Relaxed structures: InCr4CoSe8

One point defect at a time was put into InCr4CoSe8: Co-on-Cr antisite; Co-on-Se antisite (next to 1 Co and 3 Cr); Cu interstitial. The perfect cell has 28 atoms. Its lattice was held, and the atoms relaxed.

InCr4CoSe8 (F-43m), spin-polarized, relaxed in PBEsol:
{"group": "F-43m", "cell": {"a": 10.438}, "sites": [["Co", "4a", 0, 0, 0], ["Cr", "16e", 0.1302, 0.1302, 0.3698], ["In", "4d", 0.25, 0.25, 0.75], ["Se", "16e", 0.1088, 0.1088, 0.6088], ["Se", "16e", 0.13, 0.13, 0.13]]}

A neutral Co-on-Cr antisite in InCr4CoSe8 (F-43m), 28-atom cell, spin-polarized, relaxed in PBEsol:
28
Lattice="5.2191 0 5.2191 5.2191 0 -5.2191 0 10.4382 0" pbc="T T T"
Se 4.171 4.061 -4.077
Cr 3.875 6.556 -3.859
Se 3.877 9.071 -3.862
Cr 6.57 1.38 -1.372
Se 6.57 3.875 -1.425
Se 3.858 6.578 -1.361
Cr 3.866 9.086 -1.353
Cr 1.36 6.556 -1.344
Se 1.357 9.071 -1.342
Se 4.075 1.146 -1.144
Se 6.361 9.31 -1.141
Se 1.143 4.061 -1.048
Co 0.015 0.032 0.015
Co 5.21 5.183 -0.009
Se 6.354 1.152 1.135
Se 4.078 9.31 1.142
Se 1.152 6.257 1.152
Se 1.35 1.439 1.35
Cr 3.847 1.38 1.35
Co 1.351 3.868 1.351
Se 3.794 3.875 1.351
Se 6.581 6.549 1.362
Cr 6.578 9.083 1.359
In 7.827 2.656 2.607
In 2.593 7.804 2.593
Se 3.854 1.367 3.854
Cr 3.853 3.858 3.853
Se 4.084 6.35 4.084

A neutral Co-on-Se antisite (next to 1 Co and 3 Cr) in InCr4CoSe8 (F-43m), 28-atom cell, spin-polarized, relaxed in PBEsol (doubtful):
28
Lattice="5.2191 0 5.2191 5.2191 0 -5.2191 0 10.4382 0" pbc="T T T"
Se 4.094 4.063 -4.074
In 2.627 2.594 -2.593
Cr 6.635 1.354 -1.353
Se 3.859 6.589 -1.36
Cr 3.844 9.109 -1.375
Se 6.612 3.833 -1.333
Se 4.106 1.152 -1.113
Se 1.146 4.063 -1.125
Se 6.363 9.307 -1.145
Co 5.213 5.211 -0.006
Se 1.136 6.357 1.136
Se 4.074 9.307 1.144
Se 6.369 1.135 1.15
Cr 9.075 6.583 1.347
Cr 6.563 9.068 1.344
Se 9.057 9.122 1.313
Se 1.354 1.364 1.354
Cr 3.866 1.354 1.416
Se 3.886 3.833 1.393
Cr 1.378 3.867 1.378
Se 6.571 6.573 1.352
In 2.621 7.814 2.621
Co 3.829 1.376 3.829
Se 6.532 9.122 3.838
Cr 3.881 3.779 3.881
Cr 6.566 6.583 3.856
Se 4.078 6.318 4.078
Co 5.143 0.089 5.143

A neutral Cu interstitial in InCr4CoSe8 (F-43m), 28-atom cell, spin-polarized, relaxed in PBEsol:
29
Lattice="5.2191 0 5.2191 5.2191 0 -5.2191 0 10.4382 0" pbc="T T T"
Se 4.101 4.086 -4.081
Se 3.9 9.154 -3.851
In 2.629 2.608 -2.614
Cu 5.257 5.256 -2.302
Cr 6.616 1.353 -1.352
Cr 3.896 9.159 -1.352
Se 1.391 9.124 -1.337
Se 6.688 3.826 -1.163
Se 3.824 6.686 -1.163
Se 4.125 1.197 -1.118
Se 1.201 4.121 -1.145
Se 6.388 9.316 -1.118
Co 0.037 0.037 0.006
Co 5.256 5.256 0.108
Se 6.381 1.15 1.143
Se 1.193 6.427 1.138
Se 4.131 9.363 1.143
Cr 1.465 3.827 1.307
Cr 9.047 6.685 1.307
Se 1.393 1.359 1.368
Cr 3.896 1.4 1.382
Se 3.924 3.891 1.373
Se 6.589 6.622 1.373
Cr 6.616 9.112 1.382
In 2.665 7.904 2.606
Cr 3.936 3.888 3.843
Cr 6.576 6.624 3.843
Se 3.903 1.389 3.882
Se 4.092 6.391 4.074
